Relaxed surfaces of HfTiC (C2/m)

Miller indices refer to the conventional cell with roughly a = 10.3 Å, b = 3.2 Å, c = 5.5 Å, beta = 98.2°. A slab's termination, or an adsorbate's site, needn't be the most stable one. Unless it was free, the lattice is the bulk crystal's, which may come from another functional.

A (100) slab (6 C, 6 Hf and 6 Ti atoms), relaxed in r2SCAN:
18
Lattice="3.1732 0 0 0 5.5441 0 0 0 27.7029" pbc="T T F"
Hf 0 1.772 7.476
Ti 1.587 4.606 7.694
C 1.587 2.726 8.692
C 0 5.51 8.769
Ti 1.587 0.89 9.894
Hf 0 3.638 10.01
Hf 1.587 2.519 12.604
Ti 0 5.31 12.729
C 1.587 0.68 13.851
C 0 3.452 13.851
Ti 0 1.594 14.974
Hf 1.587 4.385 15.099
Hf 0 3.266 17.693
Ti 1.587 0.47 17.809
C 0 1.394 18.934
C 1.587 4.178 19.01
Ti 1.587 2.297 20.009
Hf 0 5.132 20.227

A (201) slab (8 C, 8 Hf and 8 Ti atoms), relaxed in r2SCAN with the first 10 atoms held:
24
Lattice="3.1732 0 0 -1.5866 8.0478 0 0 0 27.9629" pbc="T T F"
C 0 4.288 11.3
Ti 1.587 5.705 11.585
Hf 0 0.632 12.681
C 1.587 2.144 13.057
Hf 0 3.656 13.434
Ti 0 6.631 14.529
C 0 0 14.814
Ti 1.587 1.417 15.1
Hf 1.587 4.392 16.195
C 0 5.904 16.572
Ti 1.587 7.263 7.626
C 1.587 0.548 7.839
Ti 0 1.843 8.472
Hf 0 4.881 9.166
C 1.587 6.363 9.518
Hf 0 7.898 10.017
Ti 1.587 2.869 10.998
Hf 1.587 7.424 16.979
Ti 0 2.322 18.023
C 1.587 3.763 18.332
Ti 0 5.182 18.582
Hf 1.587 0.223 19.65
C 0 1.689 20.189
Hf 1.587 3.197 20.418

A (31-1) slab (10 C, 10 Hf and 10 Ti atoms), relaxed in r2SCAN:
30
Lattice="6.388 0 0 2.9545 6.3575 0 0 0 23.9853" pbc="T T F"
C 4.572 4.743 7.487
C 7.764 4.737 7.553
Hf 6.153 6.262 7.595
Hf 2.989 3.244 7.688
Ti 2.982 6.182 7.737
Ti 6.201 3.336 7.782
Ti 7.759 4.885 9.737
C 3.192 0 9.779
Ti 1.585 1.43 9.83
Hf 4.793 1.534 9.755
Hf 4.559 4.774 9.806
C 2.96 6.343 9.822
Ti 6.386 0.186 11.918
Hf 3.181 0.09 11.997
C 1.576 1.643 11.993
C 4.77 1.643 11.993
Hf 6.359 3.196 11.988
Ti 3.155 3.101 12.067
Hf 4.747 1.752 14.23
Ti 1.567 1.856 14.155
C 3.147 3.301 14.164
C 6.348 3.286 14.206
Ti 4.736 4.759 14.249
Hf 7.936 4.87 14.179
Ti 3.125 3.462 16.248
Ti 6.294 6.308 16.203
Hf 0.164 0.042 16.297
Hf 6.342 3.381 16.39
C 4.731 4.907 16.432
C 7.923 4.901 16.498

A (101) slab (10 C, 10 Hf and 10 Ti atoms), relaxed in r2SCAN:
30
Lattice="3.1732 0 0 0 12.3198 0 0 0 24.4455" pbc="T T F"
C 1.587 1.501 7.523
Hf 0 3.027 7.687
C 1.587 7.762 7.673
Hf 0 12.305 7.722
Ti 0 6.358 7.875
Ti 0 9.148 7.903
Ti 1.587 1.496 9.787
C 0 0.037 9.917
Hf 1.587 4.604 9.958
C 0 6.148 9.97
Hf 1.587 7.733 9.951
Ti 1.587 10.917 10.009
Hf 0 0.004 12.128
Ti 0 6.041 12.085
C 1.587 4.606 12.223
C 1.587 10.766 12.223
Hf 0 9.209 12.317
Ti 0 3.171 12.36
Ti 1.587 10.616 14.437
Hf 1.587 1.48 14.494
C 0 3.065 14.475
Hf 1.587 4.609 14.487
C 0 9.176 14.529
Ti 1.587 7.717 14.659
Ti 0 0.064 16.542
Ti 0 2.855 16.57
Hf 0 9.228 16.723
C 1.587 1.451 16.773
Hf 0 6.186 16.758
C 1.587 7.712 16.923
